Relaxed structures from a DFT study of Ti on C's site at the intrinsic stacking fault on (111) in C (Fd-3m)

They can include metastable forms, forms that only their symmetry keeps from distorting, and reference structures, such as a clean host or a free molecule. Many lattices were held, and may come from another functional. Learned potentials proposed many of the starting structures, and made any amorphous part.

A periodic cell with the fault and a point defect at one site (263 C and 1 Ti atoms), relaxed in r2SCAN:
264
Lattice="7.5537 -4.3611 0 0 8.7223 0 0 0 22.6721" pbc="T T T"
C 6.294 -2.18 1.502
C 0.002 0.001 1.5
C 2.518 0 1.504
C 5.035 0 1.499
C 1.259 2.18 1.504
C 3.777 2.18 1.504
C 6.296 2.181 1.502
C 0 4.361 1.502
C 2.518 4.359 1.499
C 5.037 4.361 1.502
C 1.259 6.541 1.502
C 3.777 6.54 1.502
C 5.036 -2.908 2.015
C 1.259 -0.727 2.014
C 3.777 -0.727 2.014
C 6.291 -0.725 2.011
C 0 1.453 2.014
C 2.518 1.453 2.019
C 5.036 1.453 2.014
C 1.259 3.634 2.014
C 3.777 3.634 2.015
C 6.299 3.636 2.011
C 0 5.815 2.016
C 2.518 5.81 2.011
C 6.288 -0.723 3.546
C 6.302 3.638 3.546
C 2.518 5.807 3.546
C 5.036 -2.908 3.555
C 7.552 -2.906 3.553
C 3.777 -0.73 3.552
C 2.518 1.454 3.561
C 5.038 1.455 3.553
C 1.257 3.635 3.553
C 3.78 3.635 3.553
C 0 5.815 3.555
C 1.26 7.992 3.553
C 6.297 -3.632 4.067
C 5.034 -1.453 4.067
C 7.54 -1.446 4.052
C 1.258 0.726 4.071
C 3.779 0.726 4.07
C 6.293 0.729 4.067
C 2.518 2.909 4.071
C 5.05 2.915 4.052
C 1.258 5.085 4.067
C 3.778 5.085 4.067
C 0.003 7.269 4.067
C 2.518 7.252 4.052
C 6.296 -3.63 5.61
C 5.032 -1.456 5.61
C 7.531 -1.441 5.576
C 1.252 0.722 5.612
C 3.785 0.722 5.612
C 6.295 0.731 5.61
C 2.518 2.916 5.612
C 5.059 2.92 5.576
C 1.256 5.085 5.61
C 3.781 5.085 5.61
C 2.518 7.242 5.576
C 0.004 7.267 5.61
C 6.285 -2.177 6.123
C 2.518 -0.048 6.097
C 5.038 -0.001 6.128
C 7.546 0.007 6.123
C 1.219 2.204 6.097
C 3.818 2.204 6.097
C 6.306 2.184 6.123
C 2.518 4.363 6.128
C 5.045 4.368 6.123
C 7.553 4.36 6.128
C 1.257 6.53 6.123
C 3.779 6.531 6.123
C 2.518 -0.28 7.577
C 1.017 2.32 7.577
C 4.019 2.32 7.577
C 6.256 -2.176 7.68
C 0.001 0 7.673
C 5.036 0 7.673
C 7.53 0.031 7.68
C 6.334 2.186 7.68
C 2.518 4.36 7.673
C 5.06 4.392 7.68
C 1.244 6.505 7.68
C 3.792 6.505 7.68
C 5.036 -2.908 8.193
C 7.505 -2.89 8.185
C 3.787 -0.779 8.185
C 6.284 -0.72 8.196
Ti 2.519 1.453 8.173
C 5.086 1.471 8.185
C 6.307 3.641 8.196
C 1.22 3.668 8.185
C 3.817 3.668 8.185
C 0 5.815 8.193
C 2.518 5.802 8.196
C 1.25 7.944 8.185
C 5.036 -2.908 9.744
C 7.55 -2.9 9.749
C 3.773 -0.734 9.749
C 6.289 -0.723 9.744
C 5.04 1.461 9.749
C 1.251 3.634 9.749
C 3.786 3.634 9.749
C 6.302 3.638 9.744
C 0 5.815 9.744
C 2.518 5.807 9.744
C 1.264 7.988 9.749
C 2.518 1.453 10.009
C 6.296 -3.632 10.266
C 5.033 -1.455 10.266
C 7.549 -1.451 10.267
C 1.25 0.721 10.316
C 3.787 0.721 10.316
C 6.295 0.73 10.266
C 2.518 2.918 10.316
C 5.041 2.91 10.267
C 1.257 5.086 10.266
C 3.78 5.086 10.266
C 0.003 7.267 10.266
C 2.518 7.262 10.267
C 2.518 -1.453 11.836
C 5.038 -1.456 11.834
C 6.298 0.726 11.834
C 0.001 2.907 11.836
C 5.035 2.907 11.836
C 7.552 2.905 11.834
C 1.258 5.09 11.834
C 3.778 5.09 11.834
C 6.292 5.087 11.834
C 1.239 0.715 11.87
C 3.797 0.715 11.87
C 2.518 2.931 11.87
C 5.036 -2.908 12.354
C 7.546 -2.909 12.368
C 3.782 -0.733 12.368
C 6.296 -0.728 12.355
C 2.518 1.454 12.382
C 5.044 1.453 12.368
C 1.256 3.641 12.368
C 3.78 3.641 12.368
C 6.294 3.633 12.355
C 0 5.815 12.354
C 2.518 5.816 12.355
C 1.255 7.989 12.368
C 5.036 -2.908 13.919
C 7.55 -2.906 13.926
C 3.778 -0.731 13.926
C 6.294 -0.726 13.919
C 2.518 1.454 13.93
C 5.04 1.455 13.926
C 1.255 3.637 13.926
C 3.78 3.637 13.926
C 6.296 3.634 13.919
C 0 5.815 13.919
C 2.518 5.814 13.919
C 1.259 7.991 13.926
C 5.037 -1.455 14.438
C 7.552 -1.453 14.44
C 1.257 0.726 14.442
C 3.779 0.726 14.442
C 6.296 0.727 14.438
C 2.518 2.909 14.442
C 5.038 2.908 14.44
C 1.258 5.089 14.438
C 3.778 5.089 14.438
C 6.294 5.088 14.438
C 0 7.267 14.438
C 2.518 7.266 14.44
C 5.037 -1.455 15.975
C 7.553 -1.454 15.976
C 1.258 0.726 15.976
C 3.778 0.726 15.976
C 6.296 0.726 15.975
C 2.518 2.908 15.976
C 5.037 2.908 15.976
C 1.259 5.089 15.975
C 3.777 5.089 15.975
C 6.294 5.087 15.975
C -0.001 7.268 15.975
C 2.518 7.267 15.976
C 3.777 -2.181 16.488
C 6.295 -2.181 16.488
C 2.518 -0.001 16.488
C 5.037 -0.001 16.488
C 1.259 2.181 16.488
C 3.777 2.181 16.488
C 6.295 2.18 16.488
C 0 4.361 16.488
C 2.518 4.362 16.488
C 5.036 4.361 16.488
C 1.259 6.541 16.488
C -0.001 8.722 16.488
C 3.777 -2.181 18.025
C 6.295 -2.181 18.026
C 0 -0.001 18.025
C 2.518 0 18.025
C 5.036 -0.001 18.025
C 1.259 2.18 18.025
C 3.777 2.18 18.025
C 6.295 2.18 18.026
C 0 4.361 18.026
C 2.518 4.361 18.025
C 5.036 4.361 18.025
C 1.259 6.542 18.025
C 5.036 -2.908 18.538
C 1.259 -0.727 18.537
C 3.777 -0.727 18.537
C 6.295 -0.727 18.538
C 0 1.453 18.537
C 2.518 1.453 18.537
C 5.036 1.453 18.537
C 1.259 3.634 18.537
C 3.777 3.634 18.537
C 6.295 3.634 18.538
C 0 5.814 18.538
C 2.518 5.815 18.538
C 5.036 -2.908 20.075
C 1.259 -0.727 20.075
C 3.777 -0.727 20.075
C 6.295 -0.727 20.075
C 0 1.453 20.075
C 2.518 1.453 20.074
C 5.036 1.453 20.075
C 1.259 3.634 20.075
C 3.777 3.634 20.075
C 6.295 3.634 20.075
C 0 5.814 20.075
C 2.518 5.815 20.075
C 6.295 -3.635 20.587
C 2.518 -1.454 20.587
C 5.036 -1.454 20.587
C 1.259 0.727 20.587
C 3.777 0.727 20.587
C 6.295 0.727 20.587
C 0 2.907 20.587
C 2.518 2.907 20.587
C 5.036 2.907 20.587
C 1.259 5.088 20.587
C 3.777 5.088 20.587
C 0 7.268 20.587
C 6.295 -3.634 22.124
C 2.518 -1.454 22.125
C 5.036 -1.454 22.124
C 1.259 0.727 22.124
C 3.777 0.727 22.124
C 6.295 0.727 22.124
C 0 2.907 22.125
C 2.518 2.906 22.124
C 5.036 2.907 22.125
C 1.259 5.087 22.124
C 3.777 5.087 22.124
C 0 7.268 22.124
C 3.777 -2.181 22.636
C 6.295 -2.181 22.637
C 0.001 0 22.635
C 2.518 0 22.637
C 5.035 0 22.635
C 1.259 2.18 22.637
C 3.777 2.18 22.637
C 6.295 2.18 22.637
C 0 4.361 22.637
C 2.518 4.36 22.635
C 5.036 4.361 22.637
C 1.259 6.541 22.637

A periodic cell with the fault and a point defect at one site (263 C and 1 Ti atoms), relaxed in r2SCAN:
264
Lattice="7.5537 -4.3611 0 0 8.7223 0 0 0 22.6721" pbc="T T T"
C 2.518 -0.267 1.406
C 1.028 2.313 1.406
C 4.008 2.313 1.406
C 6.258 -2.176 1.51
C 0.001 0 1.502
C 5.035 0 1.502
C 7.531 0.029 1.51
C 6.332 2.185 1.51
C 2.518 4.36 1.502
C 5.059 4.39 1.511
C 1.245 6.507 1.51
C 3.791 6.507 1.51
C 5.036 -2.908 2.024
C 7.507 -2.892 2.014
C 3.786 -0.776 2.015
C 6.284 -0.721 2.025
C 5.082 1.469 2.015
C 6.306 3.64 2.025
C 1.222 3.666 2.015
C 3.814 3.666 2.015
C 0 5.814 2.024
C 2.518 5.802 2.025
C 1.25 7.947 2.015
Ti 2.518 1.453 2.055
C 5.036 -2.908 3.577
C 7.55 -2.901 3.581
C 3.773 -0.734 3.582
C 6.289 -0.724 3.575
C 5.04 1.46 3.581
C 1.251 3.634 3.581
C 3.785 3.634 3.582
C 6.301 3.637 3.575
C 0 5.814 3.577
C 2.518 5.807 3.575
C 1.263 7.988 3.581
C 2.518 1.454 3.888
C 6.295 -3.633 4.094
C 5.034 -1.454 4.095
C 7.549 -1.451 4.094
C 6.294 0.728 4.094
C 5.041 2.91 4.095
C 1.258 5.086 4.094
C 3.778 5.086 4.094
C 0.002 7.268 4.094
C 2.518 7.263 4.095
C 1.245 0.718 4.152
C 3.791 0.718 4.152
C 2.518 2.924 4.152
C 5.038 -1.455 5.643
C 7.551 -1.452 5.642
C 6.297 0.726 5.643
C 5.039 2.909 5.642
C 7.552 2.906 5.643
C 1.259 5.09 5.643
C 3.777 5.09 5.642
C 6.293 5.087 5.642
C 2.518 7.266 5.642
C 1.234 0.712 5.678
C 3.802 0.712 5.678
C 2.518 2.936 5.679
C 3.778 -2.181 6.155
C 6.295 -2.182 6.155
C 2.518 -0.007 6.168
C 5.048 -0.007 6.175
C 1.253 2.184 6.168
C 3.783 2.184 6.168
C 6.296 2.179 6.155
C 0.001 4.362 6.155
C 2.518 4.375 6.175
C 5.036 4.362 6.155
C 7.542 4.354 6.175
C 1.258 6.542 6.155
C 3.778 -2.18 7.697
C 6.295 -2.181 7.697
C 2.518 -0.003 7.702
C 5.044 -0.004 7.707
C 1.257 2.182 7.702
C 3.78 2.182 7.702
C 6.295 2.18 7.697
C 0.001 4.361 7.697
C 2.518 4.37 7.707
C 5.036 4.361 7.697
C 7.547 4.357 7.707
C 1.259 6.542 7.697
C 5.036 -2.907 8.21
C 7.552 -2.908 8.214
C 3.779 -0.728 8.214
C 6.298 -0.729 8.215
C 2.518 1.454 8.211
C 5.039 1.453 8.214
C 1.259 3.637 8.214
C 3.778 3.637 8.214
C 6.292 3.632 8.215
C 0 5.815 8.21
C 2.518 5.818 8.215
C 1.257 7.994 8.214
C 5.036 -2.907 9.748
C 3.778 -0.728 9.75
C 0 1.453 9.75
C 2.518 1.454 9.748
C 5.037 1.453 9.75
C 1.259 3.635 9.75
C 3.778 3.635 9.75
C 0 5.815 9.748
C 1.259 7.995 9.75
C 6.297 -0.728 9.75
C 6.293 3.633 9.75
C 2.518 5.817 9.751
C 6.294 -3.635 10.266
C 2.518 -1.453 10.267
C 5.037 -1.454 10.266
C 1.259 0.727 10.265
C 3.778 0.726 10.265
C 6.296 0.726 10.266
C 0.001 2.907 10.267
C 2.518 2.908 10.265
C 5.036 2.907 10.267
C 1.259 5.089 10.266
C 3.777 5.089 10.266
C 0 7.268 10.266
C 6.295 -3.635 11.825
C 2.518 -1.454 11.826
C 5.036 -1.454 11.825
C 1.259 0.726 11.825
C 3.777 0.726 11.825
C 6.295 0.726 11.825
C 0.001 2.907 11.826
C 2.518 2.907 11.825
C 5.036 2.907 11.826
C 1.259 5.088 11.825
C 3.777 5.088 11.825
C 0 7.268 11.825
C 5.036 -2.908 12.346
C 1.259 -0.727 12.346
C 3.777 -0.727 12.346
C 6.295 -0.727 12.346
C 0 1.453 12.346
C 2.518 1.453 12.345
C 5.036 1.453 12.346
C 1.259 3.634 12.346
C 3.777 3.634 12.346
C 6.295 3.634 12.346
C 0 5.815 12.346
C 2.518 5.815 12.346
C 5.036 -2.908 13.904
C 1.259 -0.727 13.905
C 3.777 -0.727 13.905
C 6.295 -0.727 13.905
C 0 1.453 13.904
C 2.518 1.453 13.904
C 5.036 1.453 13.904
C 1.259 3.634 13.905
C 3.777 3.634 13.904
C 6.295 3.634 13.905
C 0 5.814 13.905
C 2.518 5.815 13.905
C 6.295 -3.635 14.421
C 2.518 -1.454 14.421
C 5.036 -1.454 14.421
C 1.259 0.727 14.421
C 3.777 0.726 14.421
C 6.295 0.726 14.421
C 0.001 2.907 14.421
C 2.518 2.907 14.421
C 5.036 2.907 14.421
C 1.259 5.088 14.421
C 3.777 5.088 14.421
C 0 7.268 14.421
C 6.295 -3.635 15.957
C 2.518 -1.454 15.957
C 5.036 -1.454 15.957
C 1.26 0.727 15.957
C 3.777 0.727 15.957
C 6.295 0.726 15.957
C 0 2.907 15.957
C 2.518 2.906 15.957
C 5.036 2.907 15.957
C 1.259 5.087 15.957
C 3.777 5.087 15.957
C 0.001 7.268 15.957
C 3.777 -2.181 16.469
C 6.295 -2.181 16.469
C 0.001 0 16.468
C 2.518 0 16.47
C 5.035 0 16.468
C 1.26 2.18 16.47
C 3.777 2.18 16.47
C 6.295 2.18 16.469
C 0 4.361 16.469
C 2.518 4.36 16.468
C 5.036 4.361 16.469
C 1.259 6.541 16.469
C 6.294 -2.181 18.006
C 0.002 0 18.004
C 2.518 -0.001 18.008
C 5.035 0 18.003
C 1.259 2.18 18.008
C 3.777 2.18 18.008
C 6.296 2.18 18.006
C -0.001 4.361 18.006
C 2.518 4.359 18.004
C 5.037 4.361 18.006
C 1.259 6.54 18.006
C 3.777 6.54 18.006
C 5.036 -2.908 18.519
C 1.259 -0.728 18.518
C 3.777 -0.728 18.518
C 6.291 -0.725 18.515
C 0 1.453 18.518
C 2.518 1.453 18.522
C 5.036 1.453 18.518
C 1.259 3.634 18.518
C 3.777 3.634 18.518
C 6.299 3.636 18.515
C 0.001 5.814 18.519
C 2.518 5.809 18.515
C 6.288 -0.724 20.049
C 6.302 3.637 20.049
C 2.518 5.806 20.049
C 5.036 -2.908 20.058
C 7.552 -2.906 20.055
C 3.776 -0.731 20.055
C 2.518 1.453 20.063
C 5.038 1.455 20.055
C 1.256 3.635 20.055
C 3.78 3.634 20.055
C 0 5.814 20.058
C 1.26 7.992 20.055
C 6.296 -3.633 20.57
C 5.033 -1.454 20.57
C 7.54 -1.447 20.555
C 1.258 0.725 20.573
C 3.779 0.725 20.573
C 6.293 0.728 20.57
C 2.518 2.908 20.573
C 5.049 2.914 20.555
C 1.258 5.085 20.57
C 3.778 5.085 20.57
C 0.003 7.268 20.57
C 2.518 7.252 20.555
C 6.295 -3.631 22.113
C 5.032 -1.456 22.113
C 7.532 -1.442 22.079
C 1.252 0.722 22.113
C 3.784 0.722 22.113
C 6.294 0.73 22.113
C 2.518 2.915 22.113
C 5.058 2.919 22.079
C 1.256 5.085 22.113
C 3.78 5.085 22.113
C 2.518 7.243 22.079
C 0.004 7.266 22.113
C 6.285 -2.178 22.625
C 2.518 -0.045 22.598
C 5.037 -0.001 22.63
C 7.546 0.006 22.625
C 1.221 2.202 22.599
C 3.815 2.202 22.598
C 6.304 2.183 22.625
C 2.518 4.362 22.63
C 5.044 4.367 22.625
C 7.553 4.36 22.63
C 1.257 6.531 22.625
C 3.779 6.531 22.625

A periodic cell with the fault and a point defect at one site (263 C and 1 Ti atoms), relaxed in r2SCAN:
264
Lattice="7.5537 -4.3611 0 0 8.7223 0 0 0 22.6721" pbc="T T T"
Ti 0 0 0
C 3.771 -2.177 1.519
C 6.287 -2.181 1.525
C 2.522 0.007 1.525
C 5.036 0 1.521
C 1.268 2.18 1.525
C 3.783 2.184 1.519
C 6.299 2.173 1.525
C 0 4.354 1.519
C 2.518 4.361 1.521
C 5.032 4.368 1.525
C 1.255 6.535 1.525
C 0 0 1.833
C 5.031 -2.904 2.038
C 3.777 -0.725 2.038
C 6.294 -0.728 2.038
C 2.523 1.457 2.038
C 5.038 1.453 2.038
C 1.26 3.633 2.038
C 3.778 3.636 2.038
C 0 5.809 2.038
C 2.517 5.815 2.038
C 1.274 -0.735 2.096
C 0.001 1.47 2.096
C 6.281 3.626 2.096
C 5.034 -2.906 3.585
C 1.285 -0.741 3.622
C 3.779 -0.727 3.586
C 6.295 -0.725 3.586
C 0 1.483 3.622
C 2.521 1.456 3.585
C 5.035 1.452 3.586
C 1.26 3.636 3.586
C 3.775 3.634 3.586
C 6.27 3.62 3.622
C 0 5.812 3.585
C 2.52 5.814 3.586
C 6.289 -3.631 4.112
C 2.53 -1.46 4.119
C 5.037 -1.452 4.098
C 1.266 0.731 4.112
C 3.778 0.726 4.098
C 6.294 0.727 4.099
C 0 2.921 4.119
C 2.518 2.909 4.099
C 5.024 2.901 4.119
C 1.261 5.088 4.098
C 3.777 5.087 4.098
C 0 7.261 4.112
C 6.292 -3.632 5.646
C 5.037 -1.453 5.641
C 1.262 0.729 5.647
C 3.777 0.727 5.641
C 6.295 0.727 5.641
C 2.518 2.908 5.641
C 1.26 5.089 5.641
C 3.777 5.088 5.641
C 0 7.265 5.647
C 2.526 -1.458 5.651
C 0 2.916 5.651
C 5.029 2.903 5.651
C 3.78 -2.182 6.159
C 6.295 -2.178 6.158
C 0 0 6.155
C 2.521 -0.001 6.158
C 5.036 0 6.154
C 1.26 2.184 6.158
C 3.774 2.179 6.159
C 6.293 2.179 6.158
C 0 4.365 6.159
C 2.518 4.362 6.154
C 5.034 4.36 6.158
C 1.261 6.54 6.158
C 3.779 -2.181 7.696
C 6.295 -2.179 7.695
C 0.001 0 7.694
C 2.519 0 7.695
C 5.036 0 7.694
C 1.26 2.182 7.695
C 3.775 2.18 7.696
C 6.295 2.18 7.695
C 0.001 4.364 7.696
C 2.518 4.361 7.694
C 5.035 4.361 7.695
C 1.26 6.541 7.695
C 5.037 -2.908 8.209
C 1.26 -0.727 8.207
C 3.778 -0.727 8.207
C 6.295 -0.726 8.207
C 0 1.454 8.207
C 2.518 1.454 8.209
C 5.036 1.453 8.207
C 1.259 3.635 8.207
C 3.777 3.634 8.207
C 6.295 3.634 8.207
C 0.001 5.816 8.209
C 2.519 5.815 8.207
C 5.037 -2.907 9.744
C 1.26 -0.727 9.743
C 3.778 -0.727 9.744
C 6.295 -0.726 9.743
C 0.001 1.454 9.743
C 2.518 1.454 9.744
C 5.036 1.454 9.743
C 1.26 3.635 9.744
C 3.777 3.634 9.743
C 6.295 3.634 9.743
C 0.001 5.815 9.744
C 2.519 5.815 9.744
C 6.295 -3.634 10.26
C 2.519 -1.454 10.26
C 5.037 -1.453 10.26
C 1.259 0.727 10.26
C 3.777 0.727 10.26
C 6.295 0.727 10.26
C 0.001 2.908 10.26
C 2.518 2.908 10.26
C 5.036 2.908 10.26
C 1.26 5.088 10.26
C 3.778 5.088 10.26
C 0.001 7.269 10.26
C 6.296 -3.634 11.819
C 2.519 -1.454 11.819
C 5.037 -1.454 11.819
C 1.259 0.727 11.819
C 3.777 0.727 11.819
C 6.295 0.727 11.819
C 0.001 2.907 11.819
C 2.519 2.907 11.819
C 5.037 2.908 11.819
C 1.26 5.088 11.819
C 3.778 5.088 11.819
C 0.001 7.269 11.819
C 5.037 -2.907 12.34
C 1.259 -0.727 12.339
C 3.778 -0.727 12.339
C 6.295 -0.727 12.339
C 0.001 1.454 12.339
C 2.518 1.454 12.34
C 5.036 1.454 12.339
C 1.26 3.634 12.339
C 3.777 3.634 12.339
C 6.296 3.634 12.339
C 0.001 5.815 12.34
C 2.519 5.815 12.339
C 5.037 -2.907 13.899
C 1.259 -0.727 13.898
C 3.777 -0.727 13.898
C 6.296 -0.727 13.898
C 0.001 1.453 13.898
C 2.518 1.453 13.899
C 5.037 1.454 13.898
C 1.26 3.634 13.898
C 3.778 3.634 13.898
C 6.296 3.634 13.898
C 0.001 5.815 13.899
C 2.518 5.815 13.898
C 6.296 -3.634 14.416
C 2.518 -1.453 14.414
C 5.036 -1.453 14.415
C 1.259 0.726 14.416
C 3.778 0.727 14.415
C 6.295 0.727 14.415
C 0.001 2.906 14.414
C 2.519 2.907 14.415
C 5.037 2.908 14.414
C 1.26 5.088 14.415
C 3.777 5.088 14.415
C 0.001 7.269 14.416
C 2.517 -1.453 15.948
C 0.001 2.906 15.948
C 5.038 2.908 15.948
C 6.295 -3.634 15.952
C 5.036 -1.453 15.951
C 1.259 0.727 15.952
C 3.778 0.727 15.95
C 6.295 0.726 15.95
C 2.519 2.908 15.95
C 1.26 5.087 15.95
C 3.777 5.088 15.95
C 0.001 7.268 15.952
C 3.774 -2.178 16.459
C 6.295 -2.181 16.463
C 0.001 0 16.467
C 2.519 0 16.463
C 5.036 0 16.464
C 1.26 2.181 16.463
C 3.781 2.183 16.459
C 6.295 2.18 16.462
C 0.001 4.357 16.459
C 2.519 4.361 16.464
C 5.036 4.361 16.462
C 1.26 6.541 16.462
C 3.771 -2.177 17.993
C 6.292 -2.18 18
C 0.001 0 18.007
C 2.521 0.002 18
C 5.036 0 18.002
C 1.262 2.182 18
C 3.784 2.184 17.993
C 6.296 2.177 18
C 0 4.353 17.993
C 2.518 4.361 18.002
C 5.034 4.363 17.999
C 1.259 6.539 17.999
C 5.023 -2.9 18.499
C 1.261 -0.728 18.517
C 3.776 -0.725 18.514
C 6.294 -0.729 18.514
C 0 1.456 18.517
C 2.532 1.461 18.499
C 5.039 1.454 18.514
C 1.26 3.632 18.514
C 3.779 3.636 18.514
C 6.294 3.633 18.517
C 0.001 5.799 18.499
C 2.516 5.815 18.514
C 5.015 -2.895 20.023
C 2.54 1.466 20.023
C 0 5.79 20.023
C 1.266 -0.731 20.057
C 3.777 -0.723 20.057
C 6.292 -0.729 20.056
C 0.001 1.462 20.057
C 5.04 1.452 20.057
C 1.263 3.632 20.056
C 3.778 3.638 20.057
C 6.288 3.63 20.057
C 2.515 5.813 20.056
C 6.257 -3.612 20.542
C 1.298 0.749 20.542
C 0.001 7.225 20.542
C 2.52 -1.454 20.574
C 5.029 -1.447 20.569
C 3.787 0.73 20.569
C 6.294 0.717 20.569
C 0.001 2.909 20.574
C 2.526 2.914 20.569
C 5.035 2.907 20.574
C 1.261 5.078 20.569
C 3.768 5.091 20.569
C 6.064 -3.501 22.022
C 1.49 0.86 22.022
C 0.001 7.002 22.022
C 2.518 -1.453 22.118
C 5.014 -1.424 22.126
C 3.814 0.732 22.126
C 6.281 0.693 22.126
C 0.001 2.907 22.118
C 2.541 2.937 22.126
C 5.037 2.908 22.118
C 1.274 5.054 22.126
C 3.74 5.093 22.126
C 3.767 -2.175 22.642
C 6.258 -2.148 22.631
C 2.565 0.016 22.631
C 5.036 0 22.64
C 6.286 2.132 22.631
C 1.297 2.212 22.631
C 3.788 2.187 22.642
C 0 4.349 22.642
C 2.518 4.361 22.64
C 4.99 4.377 22.631
C 1.268 6.494 22.631
